Relaxed surfaces of CrVO4 (C2/m)

Miller indices refer to the conventional cell with roughly a = 9.8 Å, b = 8.8 Å, c = 6.8 Å, beta = 107.6°. A slab's termination, or an adsorbate's site, needn't be the most stable one. Unless it was free, the lattice is the bulk crystal's, which may come from another functional.

A (110) slab with H added as an adsorbate (Cr16HO64V16, net moment 1 μB), relaxed in r2SCAN+U with the first 28 atoms held:
97
Lattice="6.6017 0 0 -3.0222 13.3028 0 0 0 26.0349" pbc="T T F"
O 0.742 2.06 6.187
O -0.769 8.712 6.187
O 2.696 13.156 6.35
O -0.488 4.861 6.415
O 4.208 6.505 6.35
O -1.999 11.513 6.414
Cr 1.059 0.214 6.59
O 2.974 0.407 6.559
O 4.547 2.65 6.551
O 2.272 4.274 6.602
Cr -0.452 6.866 6.591
O 1.463 7.059 6.558
O 3.036 9.302 6.55
O 0.761 10.926 6.602
Cr 4.174 4.523 6.737
Cr 2.663 11.175 6.737
V 0.753 3.605 6.924
V -0.758 10.256 6.924
V 4.479 1.01 7.027
V 2.968 7.661 7.027
O 1.12 0.353 8.432
O -0.39 7.005 8.432
O 0.444 3.38 8.558
O 3.977 4.72 8.577
O -1.068 10.032 8.557
O 2.467 11.372 8.577
O 4.793 0.945 8.68
O 3.281 7.597 8.68
V 1.487 0.288 10.06
V -0.011 6.941 10.059
V 3.679 4.322 10.177
V 2.174 10.974 10.179
O 2.194 3.638 10.443
O 0.691 10.284 10.437
O 2.977 0.89 10.487
O 4.906 3.074 10.497
Cr 0.261 3.454 10.476
O 1.481 7.537 10.489
O 3.405 9.722 10.494
Cr -1.244 10.106 10.478
Cr 4.861 1.11 10.584
O -0.116 5.33 10.556
Cr 3.366 7.76 10.582
O -1.633 11.977 10.553
O 0.27 1.43 10.861
O -1.221 8.082 10.871
O 3.633 5.867 11.062
O 2.106 12.524 11.056
O 0.109 3.474 12.473
O -1.382 10.124 12.482
O 4.954 1.26 12.675
O 3.472 7.911 12.662
Cr 0.361 1.582 12.944
O 2.248 1.819 13.029
O 3.872 4.011 13.019
O -1.159 6.271 13.045
Cr -1.115 8.235 12.953
O 0.772 8.45 13.046
O 2.356 10.663 12.975
O -2.678 12.915 13.029
O 1.56 5.703 13.085
Cr 3.492 5.888 13.055
O 0.039 12.365 13.11
Cr 1.973 12.538 13.056
V 0.073 5.02 13.354
V -1.445 11.672 13.366
V 3.735 2.394 13.496
V 2.262 9.052 13.474
O 0.393 1.729 14.822
O -1.026 8.401 14.854
O -0.199 4.63 14.961
O 3.302 5.988 14.981
O -1.732 11.279 14.97
O 1.833 12.605 14.976
O 4.011 2.306 15.144
O 2.646 8.982 15.101
V 0.732 1.563 16.477
V -0.694 8.336 16.505
V 3.026 5.761 16.612
V 1.53 12.382 16.609
Cr -0.405 4.813 16.802
Cr -1.88 11.441 16.823
Cr 2.716 9.139 16.941
O 0.03 11.685 16.926
Cr 4.259 2.504 16.976
O 1.526 5.001 16.968
O -0.76 6.703 16.988
O 0.808 8.946 16.979
O 4.255 4.519 17.12
O 2.772 11.128 17.116
O -2.169 13.272 17.126
O 2.29 2.46 17.235
O -0.45 2.888 17.178
O -1.942 9.46 17.199
O 4.572 0.639 17.328
H 2.01 3.403 17.292
O 3.008 7.284 17.363

A (110) slab with H added as an adsorbate (Cr16HO64V16, net moment 1 μB), relaxed in r2SCAN+U with the first 28 atoms held:
97
Lattice="6.6017 0 0 -3.0222 13.3028 0 0 0 26.0349" pbc="T T F"
O 0.742 2.06 6.187
O -0.769 8.712 6.187
O 2.696 13.156 6.35
O -0.488 4.861 6.415
O 4.208 6.505 6.35
O -1.999 11.513 6.414
Cr 1.059 0.214 6.59
O 2.974 0.407 6.559
O 4.547 2.65 6.551
O 2.272 4.274 6.602
Cr -0.452 6.866 6.591
O 1.463 7.059 6.558
O 3.036 9.302 6.55
O 0.761 10.926 6.602
Cr 4.174 4.523 6.737
Cr 2.663 11.175 6.737
V 0.753 3.605 6.924
V -0.758 10.256 6.924
V 4.479 1.01 7.027
V 2.968 7.661 7.027
O 1.12 0.353 8.432
O -0.39 7.005 8.432
O 0.444 3.38 8.558
O 3.977 4.72 8.577
O -1.068 10.032 8.557
O 2.467 11.372 8.577
O 4.793 0.945 8.68
O 3.281 7.597 8.68
V 1.49 0.287 10.062
V -0.02 6.94 10.06
V 3.677 4.321 10.176
V 2.173 10.978 10.18
O 2.195 3.632 10.444
O 0.688 10.296 10.441
O 2.983 0.885 10.484
O 4.905 3.075 10.505
Cr 0.261 3.454 10.477
O 1.469 7.541 10.493
O 3.394 9.72 10.495
Cr -1.249 10.103 10.478
Cr 4.868 1.107 10.585
O -0.121 5.328 10.559
Cr 3.354 7.76 10.583
O -1.64 11.979 10.56
O 0.28 1.433 10.877
O -1.236 8.073 10.867
O 3.615 5.862 11.068
O 2.134 12.526 11.066
O -1.389 10.104 12.449
O 0.115 3.478 12.477
O 4.971 1.275 12.679
O 3.447 7.911 12.668
Cr -1.14 8.244 12.948
Cr 0.384 1.582 12.958
O 2.275 1.815 13.038
O -1.182 6.271 13.04
O 2.36 10.669 13.013
O 0.076 12.376 13.006
O 3.867 4.014 13.05
O 1.533 5.71 13.116
Cr 3.469 5.895 13.062
O 0.749 8.464 13.053
Cr 1.974 12.546 13.067
O -2.687 12.949 13.081
V -1.417 11.683 13.316
V 0.044 5.022 13.355
V 3.758 2.393 13.504
V 2.239 9.055 13.49
O 0.509 1.789 14.872
O -1.092 8.395 14.857
O -1.58 11.253 14.878
O -0.279 4.621 14.956
O 3.284 6.004 14.987
O 1.741 12.624 15.028
O 2.58 8.973 15.128
O 4.106 2.267 15.151
V 0.787 1.756 16.526
V -0.805 8.359 16.513
V 2.952 5.754 16.606
V 1.435 12.332 16.64
Cr -0.458 4.868 16.785
O 1.44 5.06 16.903
Cr -2.039 11.511 16.927
Cr 4.176 2.561 16.969
O -0.857 6.707 16.997
O 0.698 8.97 16.997
Cr 2.616 9.097 16.968
O -0.096 11.841 17.005
O 0.527 0.169 17.103
O 2.305 2.281 17.075
O 4.202 4.499 17.117
O -0.475 2.877 17.197
O -2.058 9.448 17.214
O 2.582 11.1 17.165
O 2.922 7.267 17.387
O 4.563 0.67 17.593
H 5.519 0.675 17.813

A (110) slab with H added as an adsorbate (Cr16HO64V16, net moment 1 μB), relaxed in r2SCAN+U with the first 28 atoms held:
97
Lattice="6.6017 0 0 -3.0222 13.3028 0 0 0 26.0349" pbc="T T F"
O 0.742 2.06 6.187
O -0.769 8.712 6.187
O 2.696 13.156 6.35
O -0.488 4.861 6.415
O 4.208 6.505 6.35
O -1.999 11.513 6.414
Cr 1.059 0.214 6.59
O 2.974 0.407 6.559
O 4.547 2.65 6.551
O 2.272 4.274 6.602
Cr -0.452 6.866 6.591
O 1.463 7.059 6.558
O 3.036 9.302 6.55
O 0.761 10.926 6.602
Cr 4.174 4.523 6.737
Cr 2.663 11.175 6.737
V 0.753 3.605 6.924
V -0.758 10.256 6.924
V 4.479 1.01 7.027
V 2.968 7.661 7.027
O 1.12 0.353 8.432
O -0.39 7.005 8.432
O 0.444 3.38 8.558
O 3.977 4.72 8.577
O -1.068 10.032 8.557
O 2.467 11.372 8.577
O 4.793 0.945 8.68
O 3.281 7.597 8.68
V 1.495 0.287 10.059
V -0.019 6.941 10.061
V 3.681 4.322 10.177
V 2.17 10.977 10.179
O 2.197 3.634 10.444
O 0.686 10.287 10.441
O 2.986 0.888 10.487
O 4.91 3.074 10.5
Cr 0.264 3.455 10.475
O 1.472 7.54 10.488
O 3.401 9.724 10.496
Cr -1.247 10.107 10.479
Cr 4.871 1.107 10.583
O -0.12 5.329 10.561
Cr 3.357 7.761 10.582
O -1.626 11.979 10.55
O 0.283 1.431 10.871
O -1.232 8.082 10.871
O 3.622 5.866 11.063
O 2.116 12.523 11.054
O 0.12 3.469 12.475
O -1.397 10.128 12.486
O 4.979 1.267 12.67
O 3.451 7.909 12.662
Cr 0.392 1.58 12.943
Cr -1.139 8.238 12.949
O 2.28 1.811 13.032
O 3.875 4.012 13.025
O -1.176 6.273 13.042
O 0.745 8.454 13.043
O 2.35 10.661 12.991
O -2.667 12.925 13.03
O 1.539 5.703 13.105
Cr 3.474 5.889 13.063
O 0.04 12.36 13.117
Cr 1.976 12.54 13.077
V 0.051 5.018 13.351
V -1.448 11.675 13.377
V 3.767 2.394 13.492
V 2.237 9.048 13.476
O -1.084 8.405 14.847
O 0.5 1.742 14.855
O -0.257 4.613 14.951
O 3.289 5.979 14.982
O -1.732 11.313 14.987
O 1.862 12.634 14.965
O 4.116 2.288 15.132
O 2.588 8.97 15.108
V 0.778 1.699 16.508
V -0.785 8.341 16.501
V 1.309 12.277 16.549
V 2.965 5.74 16.61
Cr -0.447 4.837 16.786
Cr -2.068 11.465 16.832
O 1.449 5.05 16.92
O 2.292 2.251 17.025
Cr 4.18 2.516 16.963
O -0.838 6.692 16.975
O 0.715 8.949 16.965
Cr 2.632 9.122 16.952
O 0.573 0.091 17.057
O 4.215 4.481 17.119
O 2.642 11.066 17.144
O -0.219 11.753 17.122
O -0.469 2.838 17.181
O -2.031 9.476 17.18
O 2.954 7.259 17.37
O 4.522 0.651 17.547
H 5.434 0.598 17.879

A (110) slab with H added as an adsorbate (Cr16HO64V16, net moment 1 μB), relaxed in r2SCAN+U with the first 28 atoms held:
97
Lattice="6.6017 0 0 -3.0222 13.3028 0 0 0 26.0349" pbc="T T F"
O 0.742 2.06 6.187
O -0.769 8.712 6.187
O 2.696 13.156 6.35
O -0.488 4.861 6.415
O 4.208 6.505 6.35
O -1.999 11.513 6.414
Cr 1.059 0.214 6.59
O 2.974 0.407 6.559
O 4.547 2.65 6.551
O 2.272 4.274 6.602
Cr -0.452 6.866 6.591
O 1.463 7.059 6.558
O 3.036 9.302 6.55
O 0.761 10.926 6.602
Cr 4.174 4.523 6.737
Cr 2.663 11.175 6.737
V 0.753 3.605 6.924
V -0.758 10.256 6.924
V 4.479 1.01 7.027
V 2.968 7.661 7.027
O 1.12 0.353 8.432
O -0.39 7.005 8.432
O 0.444 3.38 8.558
O 3.977 4.72 8.577
O -1.068 10.032 8.557
O 2.467 11.372 8.577
O 4.793 0.945 8.68
O 3.281 7.597 8.68
V 1.495 0.289 10.06
V -0.022 6.943 10.061
V 3.682 4.323 10.178
V 2.171 10.974 10.177
O 2.196 3.637 10.44
O 0.687 10.287 10.442
O 2.986 0.89 10.488
O 4.912 3.071 10.492
Cr 0.262 3.458 10.477
O 1.47 7.541 10.49
O 3.4 9.727 10.498
Cr -1.246 10.103 10.479
Cr 4.872 1.108 10.58
O -0.127 5.329 10.554
Cr 3.356 7.765 10.583
O -1.625 11.981 10.558
O 0.284 1.433 10.872
O -1.235 8.081 10.865
O 3.618 5.875 11.054
O 2.117 12.521 11.059
O 0.109 3.477 12.49
O -1.392 10.122 12.479
O 4.971 1.262 12.662
O 3.452 7.908 12.674
Cr 0.381 1.584 12.951
O 3.846 4.011 12.964
Cr 3.464 5.887 13.042
O -1.184 6.259 13.034
Cr -1.132 8.233 12.972
O 2.369 10.666 13.013
O -2.672 12.928 13.037
O 2.268 1.797 13.052
O 1.527 5.717 13.077
O 0.756 8.468 13.05
O 0.046 12.354 13.099
Cr 1.978 12.538 13.059
V 0.05 5.026 13.367
V -1.443 11.672 13.352
V 3.759 2.401 13.469
V 2.247 9.05 13.498
O 0.457 1.762 14.853
O -1.077 8.354 14.855
O -0.237 4.67 14.987
O 3.246 5.918 14.967
O -1.734 11.28 14.954
O 1.821 12.638 14.975
O 4.139 2.349 15.099
O 2.563 8.954 15.138
V 0.779 1.696 16.504
V -0.547 8.481 16.487
V 2.956 5.699 16.597
V 1.516 12.389 16.603
Cr -0.447 4.797 16.832
Cr -1.908 11.483 16.797
Cr 4.191 2.458 16.94
O 0.003 11.704 16.897
O 0.73 0.07 16.987
O 2.282 2.313 16.97
O 1.425 5.105 16.995
Cr 2.804 9.138 16.978
O 4.209 4.483 17.117
O 2.761 11.147 17.109
O -0.473 2.845 17.191
O -0.804 6.7 17.25
O 0.939 8.92 17.216
O -1.903 9.572 17.21
O 4.518 0.633 17.354
O 3.166 7.228 17.356
H 4.89 6.797 17.603

A (110) slab with H added as an adsorbate (Cr16HO64V16, net moment 1 μB), relaxed in r2SCAN+U with the first 28 atoms held:
97
Lattice="6.6017 0 0 -3.0222 13.3028 0 0 0 26.0349" pbc="T T F"
O 0.742 2.06 6.187
O -0.769 8.712 6.187
O 2.696 13.156 6.35
O -0.488 4.861 6.415
O 4.208 6.505 6.35
O -1.999 11.513 6.414
Cr 1.059 0.214 6.59
O 2.974 0.407 6.559
O 4.547 2.65 6.551
O 2.272 4.274 6.602
Cr -0.452 6.866 6.591
O 1.463 7.059 6.558
O 3.036 9.302 6.55
O 0.761 10.926 6.602
Cr 4.174 4.523 6.737
Cr 2.663 11.175 6.737
V 0.753 3.605 6.924
V -0.758 10.256 6.924
V 4.479 1.01 7.027
V 2.968 7.661 7.027
O 1.12 0.353 8.432
O -0.39 7.005 8.432
O 0.444 3.38 8.558
O 3.977 4.72 8.577
O -1.068 10.032 8.557
O 2.467 11.372 8.577
O 4.793 0.945 8.68
O 3.281 7.597 8.68
V 1.49 0.29 10.06
V -0.018 6.94 10.06
V 3.677 4.32 10.177
V 2.175 10.976 10.179
O 2.194 3.63 10.437
O 0.69 10.292 10.445
O 2.983 0.885 10.489
O 4.906 3.07 10.494
Cr 0.26 3.45 10.475
O 1.473 7.542 10.488
O 3.4 9.728 10.505
Cr -1.244 10.11 10.479
Cr 4.866 1.11 10.587
O -0.117 5.328 10.552
Cr 3.358 7.759 10.583
O -1.631 11.98 10.555
O 0.273 1.425 10.859
O -1.229 8.086 10.87
O 3.613 5.868 11.056
O 2.121 12.518 11.076
O 0.108 3.469 12.464
O -1.378 10.132 12.49
O 4.96 1.255 12.681
O 3.46 7.913 12.659
Cr -1.126 8.227 12.948
Cr 0.371 1.589 12.961
O 2.253 1.811 13.027
O 3.86 4.007 13
O -1.181 6.273 13.016
O 0.762 8.463 13.045
O 2.371 10.67 13.039
O 1.533 5.697 13.118
Cr 3.468 5.881 13.061
O 0.074 12.358 13.139
Cr 2.005 12.55 13.062
O -2.647 12.908 13.06
V 0.038 5.013 13.349
V -1.413 11.667 13.389
V 3.733 2.395 13.501
V 2.256 9.044 13.488
O 0.333 1.753 14.814
O -0.312 4.618 14.935
O -1.032 8.358 14.854
O 3.303 5.971 14.975
O -1.662 11.253 15.001
O 1.883 12.71 15.009
O 2.639 8.922 15.113
O 3.954 2.331 15.157
V 0.742 1.689 16.488
V -0.703 8.286 16.502
V 2.932 5.698 16.591
V 1.924 12.572 16.651
Cr -0.483 4.759 16.785
Cr -1.921 11.417 16.835
O 1.428 4.98 16.86
O -2.743 13.158 16.91
Cr 4.085 2.504 17.004
O -0.764 6.679 17.01
O 0.792 8.99 16.987
Cr 2.718 9.047 16.955
O 4.163 4.491 17.136
H 0.424 10.701 17.072
O 0.159 11.647 17.058
O -0.57 2.867 17.17
O -1.921 9.405 17.208
O 2.788 10.996 17.159
O 2.224 2.152 17.26
O 4.437 0.673 17.415
O 2.943 7.212 17.387

A (110) slab with H added as an adsorbate (Cr16HO64V16, net moment 1 μB), relaxed in r2SCAN+U with the first 28 atoms held:
97
Lattice="6.6017 0 0 -3.0222 13.3028 0 0 0 26.0349" pbc="T T F"
O 0.742 2.06 6.187
O -0.769 8.712 6.187
O 2.696 13.156 6.35
O -0.488 4.861 6.415
O 4.208 6.505 6.35
O -1.999 11.513 6.414
Cr 1.059 0.214 6.59
O 2.974 0.407 6.559
O 4.547 2.65 6.551
O 2.272 4.274 6.602
Cr -0.452 6.866 6.591
O 1.463 7.059 6.558
O 3.036 9.302 6.55
O 0.761 10.926 6.602
Cr 4.174 4.523 6.737
Cr 2.663 11.175 6.737
V 0.753 3.605 6.924
V -0.758 10.256 6.924
V 4.479 1.01 7.027
V 2.968 7.661 7.027
O 1.12 0.353 8.432
O -0.39 7.005 8.432
O 0.444 3.38 8.558
O 3.977 4.72 8.577
O -1.068 10.032 8.557
O 2.467 11.372 8.577
O 4.793 0.945 8.68
O 3.281 7.597 8.68
V 1.491 0.283 10.063
V -0.017 6.938 10.058
V 3.677 4.319 10.175
V 2.175 10.972 10.177
O 2.194 3.63 10.442
O 0.692 10.289 10.443
O 2.984 0.885 10.484
O 4.905 3.073 10.498
Cr 0.26 3.452 10.473
O 1.473 7.538 10.493
O 3.395 9.717 10.503
Cr -1.249 10.106 10.5
Cr 4.866 1.105 10.581
O -0.121 5.326 10.554
Cr 3.356 7.759 10.58
O -1.638 11.98 10.558
O 0.277 1.432 10.879
O -1.233 8.068 10.872
O 3.611 5.862 11.07
O 2.135 12.522 11.064
O 0.108 3.484 12.475
O -1.362 10.092 12.461
O 4.959 1.276 12.667
O 3.454 7.905 12.672
Cr 0.368 1.576 12.948
Cr -1.13 8.251 12.928
O 2.256 1.806 13.041
O 3.848 4.008 13.021
O -1.185 6.258 13.04
O 0.758 8.45 13.048
O 2.362 10.654 13.033
Cr 1.987 12.541 13.04
O 1.528 5.707 13.129
Cr 3.467 5.886 13.056
O 0.12 12.337 13.081
O -2.695 12.965 13.106
V 0.04 5.016 13.36
V -1.421 11.684 13.406
V 3.741 2.389 13.485
V 2.245 9.044 13.49
O 0.475 1.784 14.874
O -1.054 8.346 14.877
O -0.292 4.606 14.963
O 3.28 5.96 15.001
O -1.908 11.118 15.014
O 1.792 12.667 15.032
O 4.082 2.289 15.135
O 2.553 8.916 15.141
V 0.734 1.678 16.517
V -0.797 8.298 16.516
V 2.94 5.712 16.615
V 1.573 12.435 16.634
Cr -0.469 4.791 16.793
Cr -2.017 11.44 16.784
O 1.43 5.016 16.92
O 0.601 0.011 16.955
O 2.235 2.251 17.048
Cr 4.135 2.491 16.958
O -0.798 6.674 17.022
O 0.685 9.058 17.03
Cr 2.635 9.079 16.962
H 0.259 10.561 17.032
O -0.013 11.541 17.004
O 4.188 4.468 17.134
O -0.52 2.813 17.193
O -2.035 9.418 17.207
O 2.675 11.118 17.176
O 4.419 0.615 17.407
O 2.915 7.25 17.384

A (110) slab with H added as an adsorbate (Cr16HO64V16, net moment 1 μB), relaxed in r2SCAN+U with the first 28 atoms held:
97
Lattice="6.6017 0 0 -3.0222 13.3028 0 0 0 26.0349" pbc="T T F"
O 0.742 2.06 6.187
O -0.769 8.712 6.187
O 2.696 13.156 6.35
O -0.488 4.861 6.415
O 4.208 6.505 6.35
O -1.999 11.513 6.414
Cr 1.059 0.214 6.59
O 2.974 0.407 6.559
O 4.547 2.65 6.551
O 2.272 4.274 6.602
Cr -0.452 6.866 6.591
O 1.463 7.059 6.558
O 3.036 9.302 6.55
O 0.761 10.926 6.602
Cr 4.174 4.523 6.737
Cr 2.663 11.175 6.737
V 0.753 3.605 6.924
V -0.758 10.256 6.924
V 4.479 1.01 7.027
V 2.968 7.661 7.027
O 1.12 0.353 8.432
O -0.39 7.005 8.432
O 0.444 3.38 8.558
O 3.977 4.72 8.577
O -1.068 10.032 8.557
O 2.467 11.372 8.577
O 4.793 0.945 8.68
O 3.281 7.597 8.68
V 1.495 0.292 10.058
V -0.019 6.943 10.06
V 3.69 4.326 10.19
V 2.17 10.974 10.174
O 2.198 3.655 10.428
O 0.688 10.281 10.44
O 2.985 0.888 10.461
O 4.918 3.068 10.478
Cr 0.262 3.458 10.471
O 1.471 7.547 10.488
O 3.406 9.735 10.494
Cr -1.242 10.114 10.471
Cr 4.866 1.115 10.595
O -0.123 5.335 10.569
Cr 3.357 7.773 10.575
O -1.622 11.981 10.565
O 0.274 1.433 10.866
O -1.225 8.09 10.878
O 3.627 5.902 11.041
O 2.112 12.516 11.057
O 0.104 3.476 12.47
O -1.384 10.133 12.483
O 4.953 1.215 12.659
O 3.465 7.94 12.658
Cr 0.363 1.577 12.905
O 2.207 1.807 12.897
O 3.886 4.077 12.925
Cr -1.127 8.243 12.941
Cr 3.484 5.872 13.02
O 2.345 10.659 12.998
Cr 1.966 12.559 13.037
O -2.683 12.915 13.043
O 1.535 5.704 13.075
O -1.165 6.295 13.062
O 0.761 8.45 13.052
O 0.03 12.372 13.105
V 0.052 5.02 13.336
V -1.447 11.679 13.355
V 3.696 2.408 13.502
V 2.252 9.051 13.476
O 0.527 1.703 14.877
O -1.012 8.414 14.872
O -0.158 4.633 14.972
O 3.293 5.969 14.994
O -1.731 11.289 14.974
O 1.785 12.61 14.992
O 4.342 2.41 15.141
O 2.651 8.974 15.113
V 0.764 1.662 16.497
V -0.691 8.357 16.509
V 3.076 5.766 16.617
V 1.497 12.389 16.614
Cr -0.362 4.858 16.788
Cr -1.9 11.453 16.803
Cr 4.296 2.499 16.93
Cr 2.714 9.157 16.936
O 0.824 0.075 17.033
O 2.309 2.511 17.032
O 1.575 4.953 17.009
O -0.726 6.705 16.993
O 0.805 8.973 16.989
O -0.015 11.713 16.972
H 2.036 3.5 17.061
O 4.317 4.525 17.13
O 2.762 11.16 17.125
O -0.38 2.828 17.208
O -1.943 9.502 17.195
O 4.542 0.648 17.34
O 3.023 7.297 17.352

A (110) slab with H added as an adsorbate (Cr16HO64V16, net moment 1 μB), relaxed in r2SCAN+U with the first 28 atoms held:
97
Lattice="6.6017 0 0 -3.0222 13.3028 0 0 0 26.0349" pbc="T T F"
O 0.742 2.06 6.187
O -0.769 8.712 6.187
O 2.696 13.156 6.35
O -0.488 4.861 6.415
O 4.208 6.505 6.35
O -1.999 11.513 6.414
Cr 1.059 0.214 6.59
O 2.974 0.407 6.559
O 4.547 2.65 6.551
O 2.272 4.274 6.602
Cr -0.452 6.866 6.591
O 1.463 7.059 6.558
O 3.036 9.302 6.55
O 0.761 10.926 6.602
Cr 4.174 4.523 6.737
Cr 2.663 11.175 6.737
V 0.753 3.605 6.924
V -0.758 10.256 6.924
V 4.479 1.01 7.027
V 2.968 7.661 7.027
O 1.12 0.353 8.432
O -0.39 7.005 8.432
O 0.444 3.38 8.558
O 3.977 4.72 8.577
O -1.068 10.032 8.557
O 2.467 11.372 8.577
O 4.793 0.945 8.68
O 3.281 7.597 8.68
V 1.496 0.285 10.059
V -0.014 6.94 10.059
V 3.684 4.321 10.179
V 2.171 10.98 10.18
O 2.197 3.638 10.439
O 0.689 10.284 10.443
O 2.985 0.888 10.486
O 4.913 3.067 10.49
Cr 0.263 3.455 10.473
O 1.477 7.537 10.486
O 3.404 9.728 10.503
Cr -1.242 10.105 10.479
Cr 4.868 1.1 10.586
O -0.12 5.327 10.558
Cr 3.362 7.764 10.581
O -1.618 11.978 10.552
O 0.28 1.429 10.876
O -1.225 8.08 10.87
O 3.63 5.873 11.058
O 2.116 12.518 11.061
O 0.115 3.471 12.479
O -1.381 10.121 12.481
O 4.97 1.269 12.685
O 3.468 7.906 12.661
Cr 0.374 1.571 12.927
Cr -1.122 8.235 12.946
O 2.256 1.802 13.015
O 3.859 4.01 12.964
O 0.761 8.452 13.038
O 2.368 10.659 13.023
O -2.655 12.925 13.03
O 1.55 5.708 13.084
Cr 3.485 5.886 13.05
O -1.165 6.263 13.051
O 0.054 12.348 13.149
Cr 1.984 12.535 13.113
V 0.069 5.018 13.354
V -1.438 11.666 13.376
V 3.739 2.403 13.478
V 2.254 9.041 13.48
O -1.051 8.389 14.849
O 0.489 1.737 14.864
O -0.197 4.62 14.968
O 3.286 5.94 14.987
O -1.733 11.275 14.973
O 1.927 12.707 14.976
O 4.009 2.388 15.129
O 2.62 8.928 15.107
V 0.68 1.639 16.506
V -0.734 8.332 16.499
V 3.009 5.732 16.623
V 1.404 12.372 16.606
Cr -0.437 4.83 16.798
Cr -1.967 11.421 16.823
Cr 2.668 9.147 16.941
O 0.718 0.058 17.009
Cr 4.189 2.421 16.989
O 1.504 4.924 17.005
O -0.768 6.683 16.983
O 0.757 8.949 16.962
O 2.709 11.079 17.106
O -0.138 11.708 17.076
O 2.199 2.453 17.163
O -0.485 2.811 17.172
H 1.959 3.444 17.174
O 4.248 4.522 17.153
O -1.986 9.453 17.185
O 4.454 0.686 17.436
O 2.966 7.251 17.356

A (110) slab with H added as an adsorbate (Cr16HO64V16, net moment 1 μB), relaxed in r2SCAN+U with the first 28 atoms held:
97
Lattice="6.6017 0 0 -3.0222 13.3028 0 0 0 26.0349" pbc="T T F"
O 0.742 2.06 6.187
O -0.769 8.712 6.187
O 2.696 13.156 6.35
O -0.488 4.861 6.415
O 4.208 6.505 6.35
O -1.999 11.513 6.414
Cr 1.059 0.214 6.59
O 2.974 0.407 6.559
O 4.547 2.65 6.551
O 2.272 4.274 6.602
Cr -0.452 6.866 6.591
O 1.463 7.059 6.558
O 3.036 9.302 6.55
O 0.761 10.926 6.602
Cr 4.174 4.523 6.737
Cr 2.663 11.175 6.737
V 0.753 3.605 6.924
V -0.758 10.256 6.924
V 4.479 1.01 7.027
V 2.968 7.661 7.027
O 1.12 0.353 8.432
O -0.39 7.005 8.432
O 0.444 3.38 8.558
O 3.977 4.72 8.577
O -1.068 10.032 8.557
O 2.467 11.372 8.577
O 4.793 0.945 8.68
O 3.281 7.597 8.68
V 1.484 0.279 10.063
V -0.012 6.941 10.058
V 3.676 4.32 10.174
V 2.175 10.974 10.179
O 2.189 3.639 10.447
O 0.694 10.284 10.436
O 2.974 0.89 10.487
O 4.9 3.075 10.5
Cr 0.255 3.457 10.47
O 1.482 7.531 10.49
O 3.399 9.715 10.503
Cr -1.245 10.103 10.501
O -1.641 11.976 10.544
Cr 4.854 1.102 10.58
O -0.122 5.329 10.561
Cr 3.364 7.762 10.582
O 0.267 1.436 10.88
O -1.224 8.065 10.874
O 3.629 5.861 11.076
O 2.123 12.524 11.057
O 0.102 3.488 12.478
O -1.357 10.09 12.456
O 4.941 1.283 12.673
O 3.472 7.901 12.675
Cr 0.346 1.563 12.921
Cr -1.109 8.261 12.94
O 3.852 4.005 13.037
O 0.776 8.436 13.026
O 2.353 10.65 13.012
O 2.234 1.822 13.052
O 1.551 5.706 13.114
Cr 3.488 5.892 13.051
O -1.165 6.255 13.07
O 0.093 12.349 13.069
Cr 1.963 12.531 13.059
O -2.711 12.974 13.078
V 0.065 5.017 13.361
V -1.441 11.681 13.41
V 3.725 2.389 13.495
V 2.253 9.043 13.484
O 0.46 1.749 14.885
O -1.004 8.397 14.879
O -0.214 4.592 14.979
O 3.291 5.965 15.01
O -2.009 11.14 14.991
O 1.8 12.642 15.016
O 2.556 8.913 15.134
O 4.041 2.296 15.156
V 0.696 1.65 16.507
V -0.752 8.336 16.525
V 3.016 5.746 16.629
V 1.434 12.372 16.61
Cr -0.437 4.836 16.795
Cr -1.994 11.423 16.769
O -0.091 11.695 16.846
O 0.734 0.059 16.997
Cr 4.199 2.46 16.977
O 1.508 4.933 16.992
O -0.813 6.668 16.996
Cr 2.64 9.135 16.955
O 2.219 2.49 17.141
H 1.961 3.483 17.127
O 4.241 4.483 17.144
O 0.734 8.939 17.053
O -0.487 2.791 17.203
O -2.018 9.453 17.202
O 2.662 11.123 17.154
O 4.434 0.629 17.386
O 2.946 7.258 17.377
